Relaxed surfaces of Nb5Te4 (I4/m)

Miller indices refer to the conventional cell with roughly a = 10.2 Å, c = 3.7 Å. A slab's termination, or an adsorbate's site, needn't be the most stable one. Unless it was free, the lattice is the bulk crystal's, which may come from another functional.

A (110) slab with OH added as an adsorbate (HNb20OTe16), relaxed in RPBE with the first 18 atoms held:
38
Lattice="7.4408 0 0 1.8602 7.4082 0 0 0 27.3198" pbc="T T F"
Te 1.861 5.973 6.144
Te 5.582 5.973 6.144
Te 3.722 2.792 6.696
Te 7.442 2.792 6.696
Nb 1.862 0.677 6.852
Nb 5.582 0.677 6.852
Nb 3.722 5.178 8.232
Nb 7.442 5.178 8.232
Nb 1.861 7.372 8.826
Nb 5.582 7.372 8.826
Nb 1.861 2.274 8.965
Nb 5.582 2.274 8.965
Te 1.861 4.857 10.403
Te 5.582 4.857 10.403
Nb 3.721 6.977 11.073
Nb 7.441 6.977 11.073
Te 3.721 1.724 11.186
Te 7.442 1.724 11.186
Te 3.723 5.702 13.536
Te 7.433 5.649 13.656
Nb 3.788 0.446 13.784
Nb 7.369 0.453 13.772
Te 1.878 2.566 14.339
Te 5.565 2.516 14.634
Nb 2.009 5.114 15.728
Nb 5.431 5.173 15.732
Nb 1.855 0.033 15.916
Nb 7.438 7.381 16.078
Nb 3.463 2.215 16.678
Nb 7.689 2.277 16.652
Te 7.471 4.933 17.824
Te 3.697 4.671 18.004
Nb 2.123 7.005 18.023
Nb 5.304 6.998 18.242
Te 5.622 1.526 18.601
Te 1.788 1.787 19.029
O 5.495 6.552 20.176
H 5.181 7.095 20.916
